Relaxed point defects in Cs2AuI5 (I4mm)

Each is one defect in a periodic cell, named by the atoms that it adds and removes. Nearby atoms may have rearranged, and its site needn't be the most stable one. Unless it was free, the lattice is the bulk crystal's, which may come from another functional.

One I vacancy (Au6Cs12I29, charge +1), relaxed in r2SCAN+rVV10:
47
Lattice="-8.4869 0 10.0833 -8.4869 0 -10.0833 -4.2435 -12.7304 -5.0417" pbc="T T T"
Au -12.705 -12.729 -12.887
I -10.829 -10.823 -12.728
Cs -12.73 -8.462 -10.234
Au -8.546 -8.548 -7.865
I -14.996 -10.462 -7.725
I -10.468 -10.474 -7.744
I -6.609 -10.407 -7.689
I -10.404 -6.605 -7.699
I -10.361 -1.866 -7.652
I -6.563 -1.903 -7.669
I -6.646 -6.679 -7.613
I -12.76 -4.203 -6.266
Cs -17.064 -12.728 -5.206
Cs -12.732 -8.356 -5.217
Cs -8.501 -4.278 -5.197
I -14.631 -10.827 -2.768
Au -12.665 -4.183 -2.805
Au -4.283 -4.212 -2.839
I -10.866 -10.853 -2.722
I -6.148 -6.131 -2.665
I -2.366 -2.351 -2.668
I -10.74 -2.264 -2.665
I -6.196 -2.28 -2.741
I -6.116 -10.837 -2.58
I -10.807 -6.126 -2.623
I -2.373 -6.076 -2.594
I -14.564 -6.049 -2.555
I -14.608 -2.324 -2.619
I -8.524 -8.552 -1.279
I -16.938 -8.331 -1.324
Cs -16.924 -12.711 -0.202
Cs -8.484 -4.35 -0.178
Cs -12.72 -8.508 -0.144
Cs -16.959 -4.209 -0.118
Cs -4.136 -0.008 -0.142
Au -8.446 -8.544 2.239
Au -8.506 -0.011 2.162
I -10.392 -1.911 2.286
I -6.61 -1.9 2.329
I -10.381 -10.389 2.414
I -6.598 -6.608 2.388
I -10.347 -6.666 2.491
I -12.729 -4.41 3.631
Cs -12.747 -8.525 4.927
Cs -8.451 -4.235 4.905
Cs -4.288 -0.002 4.883
I -8.505 -0.024 8.788

One I vacancy (Au6Cs12I29, charge -1), loosely relaxed in r2SCAN+rVV10:
47
Lattice="-8.4869 0 10.0833 -8.4869 0 -10.0833 -4.2435 -12.7304 -5.0417" pbc="T T T"
Au -12.771 -12.727 -13.352
Cs -12.636 -8.478 -10.154
Au -8.485 -8.484 -7.913
I -15.058 -10.373 -7.77
I -6.578 -6.589 -7.808
I -6.564 -10.375 -7.674
I -10.373 -6.572 -7.654
I -10.552 -2.079 -7.653
I -10.361 -10.38 -7.542
I -13.001 -4.565 -6.183
Cs -16.928 -12.705 -5.273
Cs -8.284 -4.098 -5.26
Cs -12.797 -8.446 -5.143
Au -12.816 -4.263 -2.874
Au -4.187 -4.213 -2.831
I -14.68 -2.289 -2.776
I -10.865 -10.834 -2.678
I -5.869 -10.65 -2.735
I -10.888 -2.399 -2.747
I -2.29 -2.299 -2.679
I -14.659 -10.87 -2.632
I -10.893 -6.14 -2.588
I -6.09 -6.114 -2.612
I -14.74 -6.142 -2.522
I -2.29 -6.129 -2.545
I -6.091 -2.311 -2.548
I -17.324 -8.933 -1.327
I -8.585 -8.403 -1.24
I -8.502 -0.057 -1.209
Cs -8.36 -12.608 -0.283
Cs -12.708 -8.526 -0.16
Cs -8.495 -4.245 -0.161
Cs -16.99 -12.691 -0.089
Cs -16.957 -3.955 -0.038
Cs -4.042 -0.012 0.008
Au -8.51 -8.514 2.038
I -10.413 -10.438 2.25
Au -8.496 -0.022 2.165
I -10.383 -6.59 2.32
I -14.908 -1.576 2.288
I -6.638 -6.629 2.448
I -10.405 -1.909 2.386
I -6.592 -1.921 2.42
I -12.754 -12.723 3.924
I -12.677 -4.318 3.981
Cs -12.651 -8.412 4.881
Cs -8.535 -4.28 4.901

One Cs vacancy (Au6Cs11I30, charge -1), relaxed in r2SCAN+rVV10:
47
Lattice="-8.4869 0 10.0833 -8.4869 0 -10.0833 -4.2435 -12.7304 -5.0417" pbc="T T T"
I -10.871 -10.85 -12.775
Cs -12.726 -8.495 -10.331
Au -8.474 -8.491 -7.916
Au -8.492 -0.017 -7.913
I -15.08 -10.387 -7.698
I -10.373 -10.381 -7.714
I -6.575 -10.385 -7.654
I -10.383 -6.587 -7.701
I -6.581 -6.61 -7.698
I -10.365 -1.923 -7.727
I -6.588 -1.915 -7.683
I -12.74 -4.273 -6.213
Cs -16.99 -12.689 -5.22
Cs -8.469 -12.699 -5.207
Cs -12.733 -8.468 -5.219
Cs -8.455 -4.285 -5.21
Au -12.733 -12.715 -2.877
Au -12.723 -4.253 -2.891
Au -4.248 -4.225 -2.858
I -10.84 -10.816 -2.665
I -6.125 -10.831 -2.662
I -6.117 -6.126 -2.669
I -10.84 -2.35 -2.68
I -6.133 -2.306 -2.664
I -2.352 -2.338 -2.688
I -14.628 -10.803 -2.631
I -14.604 -6.152 -2.649
I -10.827 -6.17 -2.628
I -2.363 -6.122 -2.637
I -14.626 -2.345 -2.641
I -16.992 -8.49 -1.247
I -8.462 -8.517 -1.237
I -8.501 -0.023 -1.16
Cs -16.981 -12.697 -0.162
Cs -8.481 -12.695 -0.171
Cs -16.967 -4.254 -0.163
Cs -8.49 -4.24 -0.167
Cs -12.724 -8.489 -0.089
Au -8.491 -8.48 2.144
I -6.597 -6.587 2.346
I -10.383 -10.357 2.404
I -10.398 -6.594 2.408
I -10.382 -1.876 2.394
I -6.598 -1.898 2.427
I -12.715 -4.216 3.683
Cs -8.515 -4.294 4.87
I -8.458 -0.062 8.737

One Au vacancy (Au5Cs12I30, charge -3), relaxed in r2SCAN+rVV10:
47
Lattice="-8.4869 0 10.0833 -8.4869 0 -10.0833 -4.2435 -12.7304 -5.0417" pbc="T T T"
Cs -12.844 -8.786 -10.496
I -10.604 -1.993 -8.017
Au -8.553 -8.397 -7.929
I -10.429 -10.311 -7.767
I -10.505 -6.51 -7.755
I -14.928 -10.532 -7.737
I -6.671 -10.337 -7.711
I -6.639 -6.549 -7.565
I -12.981 -4.434 -5.967
Cs -8.629 -3.983 -5.406
Cs -12.737 -8.423 -5.142
I -6.414 -10.594 -3.051
Au -12.736 -4.072 -2.878
I -19.167 -10.705 -2.844
Au -4.265 -4.334 -2.846
I -14.677 -2.182 -2.772
I -6.192 -6.219 -2.739
I -6.169 -2.419 -2.699
I -2.408 -2.393 -2.7
I -10.767 -2.202 -2.703
I -14.609 -10.807 -2.579
I -10.862 -5.998 -2.595
I -10.844 -10.821 -2.539
I -2.33 -6.176 -2.444
I -14.579 -6.001 -2.407
I -16.717 -8.271 -1.139
I -8.829 -8.259 -0.982
I -8.264 -0.052 -0.956
Cs -8.181 -12.695 -0.409
Cs -4.265 -0.004 -0.159
Cs -8.474 -4.244 -0.127
Cs -16.98 -4.054 -0.071
Cs -12.76 -0.021 -0.083
Cs -12.668 -8.418 -0.035
Au -8.39 -8.638 2.136
I -14.789 -2.163 2.211
I -10.327 -10.498 2.306
I -6.523 -6.703 2.324
Au -8.477 -0.01 2.253
I -10.362 -1.934 2.439
I -6.582 -1.932 2.511
I -10.246 -6.735 2.642
I -12.936 -12.678 3.365
I -12.354 -4.606 4.011
Cs -12.961 -0.011 4.708
Cs -12.694 -8.638 4.944
Cs -8.415 -4.323 5.001

One Au vacancy (Au5Cs12I30, charge -2, atomic moments summing to 0.7 μB), relaxed in r2SCAN+rVV10:
47
Lattice="-8.4869 0 10.0833 -8.4869 0 -10.0833 -4.2435 -12.7304 -5.0417" pbc="T T T"
Cs -12.814 -8.683 -10.423
I -10.496 -1.881 -7.984
Au -8.566 -8.414 -7.928
I -10.499 -6.511 -7.758
I -10.44 -10.324 -7.737
I -6.67 -10.34 -7.72
I -14.95 -10.489 -7.644
I -6.656 -6.561 -7.617
I -12.841 -4.329 -5.995
Cs -8.645 -4.042 -5.355
Cs -12.723 -8.411 -5.14
I -6.324 -10.692 -2.931
Au -4.274 -4.31 -2.89
I -19.333 -10.773 -2.84
I -6.197 -6.187 -2.76
Au -12.719 -4.152 -2.832
I -6.161 -2.391 -2.7
I -2.407 -2.395 -2.729
I -14.645 -2.249 -2.717
I -14.606 -10.805 -2.583
I -10.829 -10.831 -2.59
I -10.818 -6.069 -2.577
I -10.792 -2.265 -2.625
I -2.35 -6.171 -2.54
I -14.592 -6.061 -2.472
I -16.816 -8.356 -1.173
I -8.62 -8.42 -1.013
I -8.324 -0.088 -0.989
Cs -17.19 -12.681 -0.298
Cs -8.237 -12.716 -0.306
Cs -4.283 -0.008 -0.171
Cs -12.68 -8.458 -0.059
Cs -8.449 -4.233 -0.117
Cs -16.983 -4.105 -0.091
Cs -12.779 -0.013 -0.043
Au -8.381 -8.579 2.176
I -10.3 -10.449 2.349
I -6.506 -6.648 2.329
I -14.92 -2.085 2.291
Au -8.476 -0.006 2.251
I -10.362 -1.913 2.469
I -6.574 -1.918 2.517
I -10.273 -6.677 2.562
I -12.858 -12.696 3.218
I -12.477 -4.518 3.861
Cs -12.724 -8.577 4.92
Cs -8.416 -4.311 4.966

One interstitial I atom (Au6Cs12I31, charge +1), loosely relaxed in r2SCAN+rVV10:
49
Lattice="-8.4869 0 10.0833 -8.4869 0 -10.0833 -4.2435 -12.7304 -5.0417" pbc="T T T"
Au -12.693 -12.72 -12.7
I -10.789 -10.831 -12.569
Cs -12.637 -8.553 -10.041
I -15.282 -10.323 -7.689
Au -8.315 -8.353 -7.694
I -10.243 -6.469 -7.568
I -6.42 -6.498 -7.551
I -6.446 -10.279 -7.484
I -10.17 -10.244 -7.51
I -10.326 -1.901 -7.484
I -6.541 -1.882 -7.476
I -12.864 -4.226 -6.43
I -12.719 -12.723 -6.211
Cs -12.805 -8.352 -5.288
Cs -8.335 -4.206 -5.031
I -8.399 0.001 -4.057
I -14.673 -10.826 -2.855
I -10.878 -10.847 -2.879
Au -12.883 -4.293 -2.897
I -11.006 -2.421 -2.751
I -14.745 -6.18 -2.691
I -10.965 -6.171 -2.687
I -14.766 -2.376 -2.695
Au -4.087 -4.394 -2.625
I -6.108 -10.815 -2.463
I -6.018 -6.261 -2.479
I -5.936 -2.486 -2.489
I -2.222 -2.472 -2.467
I -2.204 -6.268 -2.434
I -8.657 -8.559 -1.352
I -16.799 -8.626 -1.035
Cs -8.602 -12.699 -0.183
Cs -12.809 -8.517 -0.223
Cs -8.58 -4.354 -0.238
Cs -12.962 -0.01 -0.194
Cs -4.015 -0.016 -0.062
Cs -16.86 -12.719 -0.039
Cs -16.84 -4.218 0
Au -8.525 -0.008 1.89
Au -8.662 -8.435 2.188
I -10.428 -1.886 2.162
I -6.624 -1.922 2.228
I -6.748 -6.563 2.337
I -10.552 -10.327 2.385
I -10.533 -6.551 2.397
I -12.623 -4.171 3.996
Cs -8.603 -4.222 4.832
Cs -12.64 -8.47 5.05
I -8.505 -0.043 9.12

One interstitial I atom (Au6Cs12I31, charge -1), loosely relaxed in r2SCAN+rVV10:
49
Lattice="-8.4869 0 10.0833 -8.4869 0 -10.0833 -4.2435 -12.7304 -5.0417" pbc="T T T"
Cs -12.749 -8.749 -10.378
Cs -16.645 -12.694 -10.288
I -12.76 -12.722 -9.878
Au -8.491 0 -8.307
I -10.403 -1.875 -8.127
Au -8.589 -8.499 -7.853
I -10.48 -10.374 -7.737
I -6.691 -10.423 -7.693
I -15.02 -10.323 -7.673
I -6.716 -6.598 -7.697
I -10.481 -6.583 -7.589
I -12.598 -4.162 -6.217
Cs -8.442 -3.962 -5.334
Cs -4.64 -0.033 -5.277
Cs -8.808 -12.689 -5.172
Cs -12.704 -8.65 -5.069
I -19.326 -10.83 -3.126
I -6.146 -10.828 -3.064
Au -12.664 -4.287 -2.796
Au -4.325 -4.238 -2.79
I -10.786 -2.395 -2.698
I -2.441 -2.326 -2.653
I -14.568 -6.168 -2.632
I -10.741 -6.18 -2.592
I -6.225 -6.121 -2.575
I -2.447 -6.15 -2.634
I -14.549 -2.354 -2.611
I -6.212 -2.353 -2.585
I -14.691 -10.829 -2.365
I -10.866 -10.845 -2.346
I -8.374 -8.607 -1.219
I -17.115 -8.473 -1.196
I -8.505 -0.033 -0.674
Cs -17.038 -4.42 -0.25
Cs -12.405 -0.03 -0.154
Cs -12.728 -8.446 -0.024
Cs -8.497 -4.075 -0.03
I -15.077 -1.914 1.914
Au -8.412 -8.433 2.281
I -10.316 -6.55 2.417
I -6.496 -6.545 2.413
Au -8.527 -0.012 2.44
I -10.288 -10.346 2.463
I -10.422 -1.922 2.697
I -6.59 -1.898 2.727
I -12.673 -12.725 3.19
I -12.885 -4.273 3.845
Cs -12.806 -8.306 4.784
Cs -8.474 -4.303 5.029

One interstitial Cs atom (Au6Cs13I30, charge +1), loosely relaxed in r2SCAN+rVV10:
49
Lattice="-8.4869 0 10.0833 -8.4869 0 -10.0833 -4.2435 -12.7304 -5.0417" pbc="T T T"
I -10.866 -10.832 -12.728
Cs -12.769 -8.319 -10.271
Cs -12.767 -12.722 -9.692
Au -8.517 0.001 -8.131
Au -8.491 -8.506 -7.977
I -10.397 -10.391 -7.756
I -15.103 -10.369 -7.707
I -6.588 -10.403 -7.685
I -10.392 -6.604 -7.724
I -6.608 -6.629 -7.73
I -10.417 -1.885 -7.672
I -6.606 -1.909 -7.628
I -12.7 -4.285 -6.27
Cs -8.538 -12.729 -5.186
Cs -12.752 -8.489 -5.214
Cs -8.528 -4.409 -5.231
Au -12.75 -4.274 -2.897
Au -4.232 -4.233 -2.935
Au -12.752 -12.729 -2.821
I -6.14 -6.103 -2.696
I -2.338 -6.121 -2.66
I -10.859 -2.372 -2.719
I -6.142 -2.331 -2.709
I -2.346 -2.343 -2.685
I -14.645 -10.804 -2.631
I -10.866 -10.822 -2.649
I -6.182 -10.816 -2.607
I -10.843 -6.171 -2.63
I -14.633 -6.149 -2.63
I -14.644 -2.363 -2.619
I -17.028 -8.451 -1.279
I -8.472 -8.49 -1.242
I -8.499 -0.04 -0.995
Cs -16.845 -12.706 -0.171
Cs -8.51 -4.198 -0.169
Cs -8.676 -12.705 -0.139
Cs -12.718 -8.481 -0.134
Cs -16.985 -4.215 -0.148
Cs -12.709 -0.008 -0.136
Au -8.524 -8.462 2.157
I -10.411 -10.354 2.421
I -10.409 -6.568 2.431
I -6.635 -6.574 2.37
I -10.389 -1.911 2.426
I -6.607 -1.911 2.442
I -12.776 -4.329 3.729
Cs -12.758 -8.487 4.894
Cs -8.461 -4.258 4.911
I -8.488 -0.028 8.94

One interstitial Au atom (Au7Cs12I30, charge +1), loosely relaxed in r2SCAN+rVV10:
49
Lattice="-8.4869 0 10.0833 -8.4869 0 -10.0833 -4.2435 -12.7304 -5.0417" pbc="T T T"
Au -12.605 -12.572 -12.746
I -10.699 -10.68 -12.637
Cs -12.777 -8.49 -10.092
Au -8.322 -8.551 -7.939
I -10.196 -6.652 -7.763
I -10.247 -10.387 -7.659
I -15.229 -10.399 -7.599
I -6.501 -1.772 -7.513
I -10.258 -1.75 -7.463
I -12.758 -4.41 -7.091
I -12.699 -12.593 -6.189
Cs -12.83 -8.511 -5.307
Cs -8.057 -4.413 -5.226
Au -11.552 -3.093 -5.18
Cs -8.373 -12.702 -5.134
Cs -4.317 -8.352 -5.096
Au -12.901 -4.387 -3.254
I -10.406 -1.891 -3.188
I -10.941 -6.135 -2.962
I -14.636 -2.412 -2.984
Au -12.76 -12.715 -2.887
I -10.877 -10.808 -2.813
I -14.657 -10.835 -2.687
Au -4.274 -4.188 -2.685
I -6.05 -10.705 -2.556
I -2.347 -2.327 -2.585
I -2.395 -6.086 -2.454
I -6.147 -2.271 -2.507
I -14.731 -6.22 -2.392
I -6.122 -6.109 -2.402
I -16.862 -8.388 -1.448
I -8.591 -8.461 -1.175
Cs -8.651 -12.336 -0.214
Cs -12.566 -8.599 -0.232
Cs -8.71 -4.209 -0.22
Cs -12.776 -0.124 -0.22
Cs -16.941 -3.992 -0.082
Au -8.681 -8.543 2.225
I -14.926 -6.648 2.167
I -6.833 -6.624 2.332
I -14.937 -10.457 2.38
I -10.557 -6.622 2.414
I -10.391 -1.876 2.43
I -6.64 -1.881 2.369
I -10.532 -10.434 2.562
I -12.727 -4.232 3.973
Cs -8.704 -4.326 4.889
Cs -12.645 -0.018 4.971
I -8.451 -0.114 9.089

I in place of one Cs atom (Au6Cs11I31, charge -2), relaxed in r2SCAN+rVV10:
48
Lattice="-8.4869 0 10.0833 -8.4869 0 -10.0833 -4.2435 -12.7304 -5.0417" pbc="T T T"
I -10.916 -11.076 -12.709
Cs -12.728 -8.461 -10.661
Au -8.743 -8.514 -7.965
I -10.482 -2.056 -7.962
Au -8.528 -0.22 -7.954
I -14.84 -10.418 -7.901
I -10.625 -10.412 -7.81
I -6.581 -2.121 -7.772
I -6.871 -10.434 -7.747
I -10.6 -6.583 -7.745
I -6.878 -6.615 -7.677
I -12.781 -4.292 -5.869
Cs -16.931 -12.562 -5.183
Cs -8.701 -12.614 -5.197
Cs -8.743 -4.297 -5.188
Cs -12.621 -0.237 -5.208
Cs -12.766 -8.481 -5.096
Au -4.229 -4.069 -2.962
I -6.119 -5.961 -2.76
I -6.181 -2.221 -2.811
I -2.366 -5.963 -2.699
Au -12.77 -12.717 -2.635
I -6.162 -11.026 -2.63
Au -12.802 -4.246 -2.619
I -14.669 -6.164 -2.464
I -14.73 -2.285 -2.476
I -10.902 -2.343 -2.478
I -14.655 -10.81 -2.437
I -10.868 -10.785 -2.412
I -10.864 -6.176 -2.405
I -8.243 -8.507 -1.594
I -17.233 -8.55 -1.34
I -8.502 -0.052 -0.85
Cs -17.07 -4.353 -0.18
Cs -8.388 -4.081 -0.177
Cs -12.804 -8.462 0.348
Au -8.207 -8.478 1.921
I -10.067 -10.377 2.129
I -10.076 -6.568 2.197
I -6.359 -6.558 2.171
I -10.434 -1.929 2.522
I -6.617 -1.895 2.527
I -12.617 -4.548 3.489
I -12.634 -12.45 3.558
I -12.658 -8.597 4.642
Cs -12.817 -0.008 4.838
Cs -8.364 -4.347 4.889
I -10.775 -2.187 7.321

I in place of one Au atom (Au5Cs12I31, charge +2, atomic moments summing to 1.4 μB), loosely relaxed in r2SCAN+rVV10:
48
Lattice="-8.4869 0 10.0833 -8.4869 0 -10.0833 -4.2435 -12.7304 -5.0417" pbc="T T T"
I -12.707 -12.707 -13.073
Cs -12.781 -8.346 -10.268
Au -8.598 -8.585 -7.926
I -10.487 -10.451 -7.825
I -6.711 -6.719 -7.791
I -10.453 -6.648 -7.758
I -6.681 -10.452 -7.723
I -15.007 -10.324 -7.711
I -10.67 -2.157 -7.601
I -12.616 -4.131 -6.325
Cs -16.772 -12.72 -5.206
Cs -12.68 -8.628 -5.163
Cs -8.542 -4.347 -5.219
Au -4.305 -4.157 -2.893
I -6.17 -6.061 -2.751
Au -12.668 -4.319 -2.753
I -6.209 -2.293 -2.751
I -14.588 -6.17 -2.678
I -2.426 -6.05 -2.749
I -2.419 -2.278 -2.689
I -19.031 -10.497 -2.578
I -10.76 -6.23 -2.627
I -14.56 -2.414 -2.6
I -10.816 -2.414 -2.638
I -10.867 -10.861 -2.491
I -14.613 -10.841 -2.535
I -6.403 -10.592 -2.52
I -8.379 -8.576 -1.369
I -17.072 -8.492 -1.413
I -8.537 -0.041 -1.067
Cs -17.041 -4.241 -0.197
Cs -12.703 -8.484 -0.07
Cs -8.422 -4.111 -0.139
Cs -4.499 0.001 -0.138
Au -8.37 -8.401 2.275
I -10.296 -6.543 2.35
Au -8.501 -0.001 2.348
I -10.248 -10.296 2.44
I -6.487 -6.483 2.405
I -14.79 -2.226 2.402
I -10.352 -1.904 2.497
I -6.636 -1.888 2.543
I -12.605 -12.696 2.94
I -12.794 -4.319 3.555
Cs -12.766 -8.491 4.821
Cs -8.451 -4.252 4.945
Cs -12.757 -0.012 4.874
Cs -4.255 -0.001 5.022

I in place of one Au atom (Au5Cs12I31, charge +4), relaxed in r2SCAN+rVV10:
48
Lattice="-8.4869 0 10.0833 -8.4869 0 -10.0833 -4.2435 -12.7304 -5.0417" pbc="T T T"
I -10.589 -10.512 -12.506
Cs -8.643 -4.306 -10.196
Cs -12.848 -8.338 -10.113
I -8.873 -0.222 -8.957
I -10.432 -10.489 -7.766
Au -8.577 -8.576 -7.753
I -6.648 -10.417 -7.747
I -6.688 -6.721 -7.704
I -10.445 -6.641 -7.733
I -6.526 -2.094 -7.584
I -10.772 -2.197 -7.44
I -15.168 -10.18 -7.336
I -12.388 -3.889 -5.854
Cs -12.607 -8.385 -5.101
Cs -8.586 -4.383 -5.063
Cs -17.085 -12.604 -5.049
I -14.475 -10.912 -2.816
Au -4.253 -4.185 -2.795
I -6.113 -2.29 -2.789
I -10.75 -10.87 -2.744
I -6.116 -6.104 -2.739
I -2.373 -6.057 -2.746
I -2.35 -2.327 -2.724
I -14.786 -6.423 -2.482
I -6.388 -10.757 -2.399
I -10.737 -6.25 -2.364
I -16.942 -8.559 -2.27
Au -12.628 -4.41 -2.312
I -14.487 -2.56 -2.306
I -10.76 -2.323 -2.205
I -8.813 -0.162 -1.714
I -8.071 -8.906 -1.128
Cs -4.273 -0.045 -0.216
Cs -12.68 -8.733 -0.098
Cs -8.251 -4.271 -0.076
I -12.624 -12.626 1.496
I -10.255 -1.874 2.244
Au -8.35 -0.038 2.177
I -6.46 -1.901 2.317
I -10.351 -10.153 2.532
I -10.416 -6.347 2.479
Au -8.497 -8.24 2.644
I -6.526 -6.412 2.644
I -13.068 -3.91 3.31
Cs -12.458 -0.005 4.812
Cs -12.787 -8.522 4.942
Cs -8.344 -3.968 5.007
Cs -4.54 -0.024 5.196

I in place of one Au atom (Au5Cs12I31, charge +3, atomic moments summing to 0.7 μB), loosely relaxed in r2SCAN+rVV10:
48
Lattice="-8.4869 0 10.0833 -8.4869 0 -10.0833 -4.2435 -12.7304 -5.0417" pbc="T T T"
Cs -12.709 -8.393 -10.2
I -8.757 -0.129 -8.7
Au -8.552 -8.526 -7.86
I -6.67 -10.418 -7.75
I -6.666 -6.651 -7.839
I -10.436 -6.615 -7.768
I -10.426 -10.403 -7.7
I -10.805 -2.225 -7.564
I -6.477 -2.134 -7.53
I -15.077 -10.248 -7.333
I -12.866 -12.63 -6.431
I -12.555 -4.053 -6.048
Cs -16.901 -12.705 -5.089
Cs -12.576 -8.425 -5.109
Cs -8.68 -4.374 -5.093
Au -4.322 -4.201 -2.903
I -6.186 -2.294 -2.854
I -2.408 -2.341 -2.854
Au -12.64 -12.697 -2.842
I -6.195 -6.129 -2.781
I -2.42 -6.059 -2.787
I -14.51 -10.811 -2.689
I -10.755 -10.835 -2.708
I -19.183 -10.61 -2.71
I -14.566 -6.3 -2.474
I -10.701 -6.296 -2.404
Au -12.632 -4.419 -2.435
I -14.505 -2.528 -2.392
I -10.81 -2.462 -2.354
I -6.41 -10.746 -2.301
I -17.094 -8.621 -1.594
I -8.096 -8.882 -1.041
Cs -16.873 -12.582 -0.224
Cs -17.126 -4.272 -0.196
Cs -4.363 -0.057 -0.242
Cs -8.296 -4.153 -0.113
Cs -12.637 -8.7 -0.035
I -10.385 -6.385 2.399
I -6.529 -1.862 2.378
I -10.272 -1.822 2.38
Au -8.436 -8.304 2.542
I -6.506 -6.455 2.499
I -10.277 -10.219 2.586
I -12.977 -3.941 3.313
Cs -12.831 -8.489 4.856
Cs -8.308 -4.069 4.993
Cs -4.479 -0.078 5.2
I -8.378 -0.034 6.86

I in place of one Au atom (Au5Cs12I31, charge +1, atomic moments summing to 0.7 μB), relaxed in r2SCAN+rVV10:
48
Lattice="-8.4869 0 10.0833 -8.4869 0 -10.0833 -4.2435 -12.7304 -5.0417" pbc="T T T"
I -12.736 -12.717 -13.096
Cs -12.7 -8.38 -10.289
Au -8.605 -8.527 -7.916
I -10.635 -2.082 -7.86
I -10.486 -10.401 -7.783
I -6.691 -10.421 -7.699
I -15.012 -10.35 -7.709
I -6.713 -6.671 -7.72
I -10.481 -6.592 -7.705
I -12.731 -12.721 -6.058
I -12.774 -4.303 -6.059
Cs -8.654 -4.27 -5.247
Cs -12.712 -8.514 -5.138
Cs -12.724 -0.112 -5.124
Au -4.295 -4.186 -2.942
I -19.133 -10.604 -2.756
I -6.173 -6.085 -2.819
I -2.397 -6.075 -2.765
I -6.183 -2.289 -2.787
Au -12.644 -4.272 -2.746
I -2.408 -2.312 -2.743
I -10.744 -6.201 -2.561
I -10.763 -2.361 -2.639
I -10.855 -10.857 -2.527
I -14.608 -10.821 -2.534
I -6.426 -10.565 -2.524
I -14.552 -6.132 -2.512
I -14.555 -2.38 -2.526
I -8.377 -8.588 -1.339
I -16.929 -8.355 -1.335
Cs -17.026 -12.66 -0.19
Cs -17.037 -4.307 -0.186
Cs -4.47 -0.004 -0.175
Cs -12.764 -8.515 -0.07
Cs -8.41 -4.097 -0.145
Cs -12.514 -0.007 -0.141
Au -8.407 -8.461 2.225
I -10.311 -6.576 2.334
Au -8.482 -0.008 2.328
I -10.289 -10.36 2.386
I -6.519 -6.561 2.388
I -14.773 -2.252 2.384
I -10.346 -1.894 2.521
I -6.584 -1.905 2.527
I -12.778 -4.297 3.58
Cs -12.766 -8.509 4.81
Cs -8.345 -4.276 4.963
I -8.471 -0.016 8.021

Cs in place of one I atom (Au6Cs13I29, charge +2), relaxed in r2SCAN+rVV10:
48
Lattice="-8.4869 0 10.0833 -8.4869 0 -10.0833 -4.2435 -12.7304 -5.0417" pbc="T T T"
I -10.851 -10.816 -12.622
Cs -12.76 -8.401 -10.211
I -10.401 -10.416 -7.867
Au -8.479 -8.479 -7.914
I -15.069 -10.45 -7.789
I -10.343 -6.551 -7.755
I -6.562 -10.347 -7.738
Au -8.474 0.001 -7.705
I -6.578 -6.632 -7.632
I -6.578 -1.903 -7.569
I -10.37 -1.866 -7.524
I -12.795 -4.207 -6.319
Cs -12.739 -8.191 -5.253
Cs -17.299 -12.719 -5.2
Cs -8.499 -4.339 -5.169
I -14.619 -10.806 -2.855
Au -4.205 -4.271 -2.866
I -10.841 -10.84 -2.753
Au -12.743 -4.204 -2.832
I -10.804 -2.283 -2.772
I -6.123 -2.32 -2.811
I -6.096 -6.157 -2.71
I -10.872 -6.122 -2.65
I -2.305 -2.4 -2.717
I -14.669 -2.338 -2.673
I -2.298 -6.125 -2.582
I -6.129 -10.842 -2.479
I -14.637 -6.057 -2.527
I -16.917 -8.294 -1.454
I -8.562 -8.55 -1.297
Cs -8.448 -0.004 -1.185
Cs -16.829 -12.726 -0.231
Cs -8.605 -12.728 -0.165
Cs -12.714 -8.497 -0.171
Cs -8.5 -4.542 -0.211
Cs -16.954 -4.134 -0.087
Cs -3.895 -0.013 -0.135
Au -8.524 -8.52 2.223
I -10.383 -1.91 2.17
Au -8.49 -0.004 2.244
I -6.594 -1.913 2.305
I -10.444 -10.372 2.368
I -6.663 -6.605 2.38
I -10.408 -6.641 2.533
I -12.706 -4.44 3.555
Cs -8.445 -4.236 4.873
Cs -12.742 -8.61 4.956
I -8.525 -0.01 8.86

Cs in place of one Au atom (Au5Cs13I30, charge -2), relaxed in r2SCAN+rVV10:
48
Lattice="-8.4869 0 10.0833 -8.4869 0 -10.0833 -4.2435 -12.7304 -5.0417" pbc="T T T"
Cs -12.796 -8.791 -10.517
Cs -8.455 -4.435 -10.031
I -10.769 -2.171 -8.248
I -14.876 -10.494 -7.709
I -10.526 -10.366 -7.66
I -6.733 -10.417 -7.731
Au -8.616 -8.489 -7.657
I -14.966 -6.674 -7.604
I -10.532 -6.6 -7.495
I -6.708 -6.645 -7.305
I -12.925 -4.405 -5.823
Cs -8.67 -3.929 -5.429
Cs -12.412 -0.021 -5.407
Cs -8.853 -12.716 -5.138
Cs -12.767 -8.508 -4.989
I -19.026 -10.596 -3.093
I -6.428 -10.623 -3.111
I -2.456 -2.276 -2.77
Au -12.669 -4.155 -2.664
Au -4.322 -4.211 -2.681
I -6.239 -2.327 -2.66
I -10.736 -2.281 -2.611
I -14.575 -2.221 -2.609
Au -12.731 -12.709 -2.522
I -6.233 -6.099 -2.508
I -14.606 -10.756 -2.403
I -10.844 -10.795 -2.375
I -10.802 -6.068 -2.372
I -14.499 -6.075 -2.279
I -2.411 -6.058 -2.309
I -8.685 -8.296 -0.882
I -16.854 -8.189 -0.902
I -8.406 -0.059 -0.742
Cs -17.237 -12.66 -0.333
Cs -8.449 -4.16 0.04
Cs -12.375 -0.017 -0.032
Cs -12.675 -8.523 0.144
I -12.859 -12.653 1.061
I -14.832 -2.131 2.093
Au -8.328 -8.606 2.321
I -10.238 -10.498 2.39
I -10.359 -1.911 2.669
I -6.591 -1.896 2.7
I -10.178 -6.707 2.764
I -12.451 -4.621 4.06
Cs -12.701 -8.32 5.063
Cs -8.391 -4.241 5.145
Cs -8.465 -0.035 9.902
